Relaxed structures: I4/mmm Ba2SnO4(001) on Pm-3m BaZrO3(100)

1 cell of Ba2SnO4(001) on 1 of BaZrO3(100), with [100] along [010]; the film is strained by +1.2% and +1.2% in the plane and −0.6% along its normal. The learned potential PET-MAD placed the film on the substrate, for up to three pairs of terminations. DFT then relaxed up to 6 Å on each side of the interface, with the rest of the substrate held and the rest of the film rigid, and the same atoms of each slab alone.

The interface (11 Ba, 27 O, 3 Sn and 5 Zr atoms), relaxed in r2SCAN+rVV10:
46
Lattice="4.1947 0 0 0 4.1947 0 0 0 51.2" pbc="T T F"
O 2.089 2.092 6.511
Ba 0.007 0.002 6.661
Zr 2.098 2.097 8.553
O 4.193 2.091 8.579
O 2.095 4.192 8.578
O 2.097 2.096 10.703
Ba 0 4.194 10.726
O 2.097 0 12.793
O 0 2.097 12.793
Zr 2.097 2.097 12.793
Ba 0 0 14.89
O 2.097 2.097 14.89
O 2.097 0 16.988
O 0 2.097 16.988
Zr 2.097 2.097 16.988
Ba 0 0 19.085
O 2.097 2.097 19.085
O 2.099 0.001 21.18
O 0.001 2.098 21.179
Zr 2.098 2.098 21.18
Ba 4.194 0.001 23.276
O 2.098 2.099 23.278
O 2.099 0.002 25.358
O 0.001 2.098 25.357
Zr 2.096 2.099 25.368
Ba 4.193 0.003 27.445
O 2.099 2.1 27.462
O 2.099 0.003 29.472
O 0.001 2.1 29.472
Sn 2.098 2.1 29.507
Ba 0 0.004 31.389
O 2.098 2.1 31.547
O 0.001 0.004 34.012
Ba 2.099 2.102 34.145
Sn 0.002 0.004 36.073
O 2.1 0.004 36.074
O 0.004 2.102 36.072
Ba 2.099 2.102 38
O 0.001 0.004 38.134
O 2.099 2.107 40.599
Ba 4.192 0.004 40.736
O 2.098 0.006 42.655
O 0 2.103 42.655
Sn 2.097 2.104 42.657
Ba 0.002 0.004 44.572
O 2.095 2.105 44.685

The strained slab of I4/mmm Ba2SnO4(001) alone (6 Ba, 12 O and 3 Sn atoms), relaxed in r2SCAN+rVV10:
21
Lattice="4.1947 0 0 0 4.1947 0 0 0 30.24" pbc="T T F"
O 2.099 2.106 6.499
Ba 0.002 0.009 6.63
O 2.1 0.009 8.532
O 0.002 2.106 8.532
Sn 2.099 2.106 8.527
Ba 0.002 0.009 10.458
O 2.1 2.106 10.585
O 0.003 0.008 13.06
Ba 2.101 2.105 13.194
Sn 0.004 0.008 15.122
O 2.101 0.008 15.122
O 0.005 2.105 15.121
Ba 2.101 2.105 17.049
O 0.003 0.008 17.183
O 2.1 2.111 19.648
Ba 4.194 0.008 19.785
O 2.099 0.01 21.704
O 0.001 2.106 21.704
Sn 2.099 2.107 21.706
Ba 0.004 0.008 23.621
O 2.096 2.109 23.734

The interface (11 Ba, 27 O, 3 Sn and 5 Zr atoms), relaxed in r2SCAN+rVV10:
46
Lattice="4.1947 0 0 0 4.1947 0 0 0 51.84" pbc="T T F"
O 0.002 2.095 6.662
Zr 2.095 2.093 6.69
O 2.101 4.192 6.663
Ba 4.193 4.192 8.597
O 2.1 2.096 8.673
O 0.001 2.095 10.783
Zr 2.095 2.096 10.793
O 2.1 4.194 10.785
Ba 0 0 12.868
O 2.097 2.097 12.868
O 2.097 0 14.965
O 0 2.097 14.965
Zr 2.097 2.097 14.965
Ba 0 0 17.062
O 2.097 2.097 17.062
O 2.097 0 19.16
O 0 2.097 19.16
Zr 2.097 2.097 19.16
Ba 4.193 0.004 21.234
O 2.098 2.096 21.253
O 2.098 0.001 23.35
O 0 2.098 23.349
Zr 2.096 2.1 23.375
Ba 4.193 0.006 25.311
O 2.098 2.095 25.459
O 4.192 0.005 27.925
Ba 2.095 2.102 28.077
O 2.094 0.005 29.984
Sn 4.191 0.005 29.981
O 4.192 2.103 29.984
Ba 2.093 2.102 31.899
O 4.192 0.005 32.033
O 2.094 2.102 34.507
Ba 4.192 0.004 34.641
O 2.096 0.004 36.568
Sn 2.095 2.102 36.568
O 4.192 2.102 36.569
Ba 4.192 0.004 38.495
O 2.094 2.102 38.629
O 4.191 0.01 41.095
Ba 2.09 2.102 41.231
O 2.092 0.005 43.15
Sn 4.19 0.006 43.152
O 4.19 2.104 43.15
Ba 2.095 2.102 45.067
O 4.187 0.008 45.18
